Relaxed structures: P21/m Bi2In4S9(100) on F-43m AlP(110)

1 cell of Bi2In4S9(100) on 3 of AlP(110), with [010] along [1-10]; the film is strained by +0.9% and −1.6% in the plane and +0.6% along its normal. The learned potential PET-MAD placed the film on the substrate, for up to three pairs of terminations. DFT then relaxed up to 6 Å on each side of the interface, with the rest of the substrate held and the rest of the film rigid, and the same atoms of each slab alone.

The interface (30 Al, 8 Bi, 16 In, 30 P and 36 S atoms), relaxed in r2SCAN+rVV10:
120
Lattice="3.8633 0 0 0 16.3908 0 0 0 57.6" pbc="T T F"
P 3.858 1.223 6.979
P 3.858 6.686 6.979
P 3.858 12.15 6.979
Al 1.927 2.326 7.587
Al 1.927 7.79 7.587
Al 1.927 13.253 7.587
Al 3.863 0.003 9.002
Al 3.863 5.466 9.002
Al 3.863 10.93 9.002
P 1.93 4.099 9.096
P 1.93 9.562 9.096
P 1.93 15.026 9.096
P 0 1.342 10.995
Al 1.933 2.717 11.034
P 0 6.806 10.995
Al 1.933 8.181 11.034
P 0 12.269 10.995
Al 1.933 13.644 11.034
Al 0 0 12.941
P 1.932 4.098 12.941
Al 0 5.464 12.941
P 1.932 9.561 12.941
Al 0 10.927 12.941
P 1.932 15.025 12.941
P 0 1.366 14.873
Al 1.932 2.732 14.873
P 0 6.83 14.873
Al 1.932 8.195 14.873
P 0 12.293 14.873
Al 1.932 13.659 14.873
Al 0 0 16.805
P 1.932 4.098 16.805
Al 0 5.464 16.805
P 1.932 9.561 16.805
Al 0 10.927 16.805
P 1.932 15.025 16.805
P 0 1.366 18.736
Al 1.932 2.732 18.736
P 0 6.83 18.736
Al 1.932 8.195 18.736
P 0 12.293 18.736
Al 1.932 13.659 18.736
Al 0.004 10.909 20.639
Al 0.004 0.029 20.668
P 1.937 4.085 20.689
Al 0.006 5.447 20.682
P 1.936 9.537 20.686
P 1.936 15.032 20.671
P 0.008 12.317 22.528
P 0.009 1.454 22.576
Al 1.941 8.079 22.556
Al 1.94 2.834 22.737
P 0.009 6.75 22.689
Al 1.94 13.715 22.651
Al 0.017 16.083 24.063
Al 0.022 10.883 24.357
P 1.951 9.54 24.457
Al 0.007 5.231 24.577
P 1.949 14.959 24.653
P 1.939 3.953 24.789
S 0.056 12.339 26.09
In 1.923 8.094 26.506
S 3.861 6.544 26.684
In 1.982 11.845 27.524
S 2.007 14.228 28.272
S 2.205 9.654 28.568
S 0.093 0.715 29.708
In 0.079 14.473 29.827
S 0.086 12.082 30.88
In 2.014 10.489 31.056
Bi 2.03 6.344 31.238
Bi 2.026 1.069 31.496
S 0.1 4.548 31.568
S 0.102 8.63 31.605
S 2.027 14.864 31.765
S 0.098 0.465 33.704
S 2.028 6.633 33.824
S 2.031 10.799 33.792
Bi 0.095 14.278 33.917
Bi 0.1 9.018 34.233
In 0.097 4.793 34.256
S 2.03 3.157 34.354
In 2.034 1 35.652
S 2.03 14.769 35.726
S 0.099 5.361 36.794
S 2.03 8.718 36.86
S 0.097 11.939 36.897
S 0.101 1.18 37.319
In 2.03 6.501 38.2
In 2.029 12.811 38.165
In 0.1 3.361 38.415
In 0.099 9.671 38.369
S 2.033 14.994 39.254
S 2.031 4.243 39.677
S 0.098 7.46 39.706
S 2.031 10.809 39.779
S 0.1 1.409 40.846
In 0.1 15.182 40.922
S 0.099 13.016 42.208
Bi 2.031 7.168 42.337
In 2.032 11.382 42.312
Bi 2.035 1.882 42.664
S 0.101 9.539 42.749
S 0.098 5.387 42.779
S 2.03 15.697 42.868
S 0.098 1.316 44.856
S 2.031 7.516 44.923
S 2.029 11.581 45.009
Bi 0.094 15.15 45.103
Bi 0.098 9.771 45.328
In 0.098 5.567 45.417
S 2.029 3.949 45.465
In 2.031 1.798 46.825
S 2.027 15.582 46.914
S 0.101 6.478 47.753
S 0.099 2.112 48.481
In 0.102 4.458 49.198
In 2.031 7.481 49.62
S 0.099 8.815 50.241
S 2.035 5.077 50.63

The strained slab of P21/m Bi2In4S9(100) alone (8 Bi, 16 In and 36 S atoms), relaxed in r2SCAN+rVV10:
60
Lattice="3.8633 0 0 0 16.3908 0 0 0 38.4" pbc="T T F"
S 0.117 11.145 6.844
S 2.048 7.384 7.256
In 0.116 8.732 7.836
In 2.049 11.753 8.281
S 2.048 14.101 9.004
S 2.049 9.74 9.731
S 0.117 0.637 10.56
In 0.116 14.421 10.655
S 0.117 12.261 12.013
In 2.049 10.65 12.06
Bi 2.047 6.441 12.159
Bi 2.049 1.054 12.372
S 0.116 4.625 12.482
S 0.117 8.691 12.557
S 2.049 14.893 12.621
S 0.117 0.508 14.618
S 2.047 6.676 14.738
S 2.049 10.842 14.706
Bi 0.114 14.321 14.831
Bi 0.119 9.061 15.147
In 0.116 4.836 15.17
S 2.048 3.2 15.269
In 2.052 1.043 16.566
S 2.049 14.812 16.64
S 0.117 5.404 17.709
S 2.049 8.761 17.775
S 0.116 11.982 17.811
S 0.12 1.223 18.233
In 2.049 6.544 19.114
In 2.048 12.854 19.079
In 0.119 3.404 19.329
In 0.118 9.714 19.283
S 2.051 15.037 20.168
S 2.05 4.287 20.592
S 0.117 7.504 20.62
S 2.05 10.852 20.693
S 0.119 1.452 21.76
In 0.119 15.225 21.836
S 0.118 13.059 23.123
In 2.05 11.426 23.227
Bi 2.05 7.212 23.251
Bi 2.054 1.925 23.579
S 0.117 5.43 23.693
S 0.12 9.583 23.663
S 2.049 15.74 23.782
S 0.117 1.359 25.771
S 2.05 7.559 25.837
S 2.047 11.624 25.923
Bi 0.113 15.194 26.018
Bi 0.117 9.814 26.243
In 0.117 5.61 26.331
S 2.048 3.992 26.38
In 2.05 1.842 27.739
S 2.046 15.625 27.828
S 0.119 6.521 28.667
S 0.118 2.155 29.395
In 0.121 4.501 30.112
In 2.05 7.524 30.534
S 0.118 8.858 31.155
S 2.053 5.121 31.544
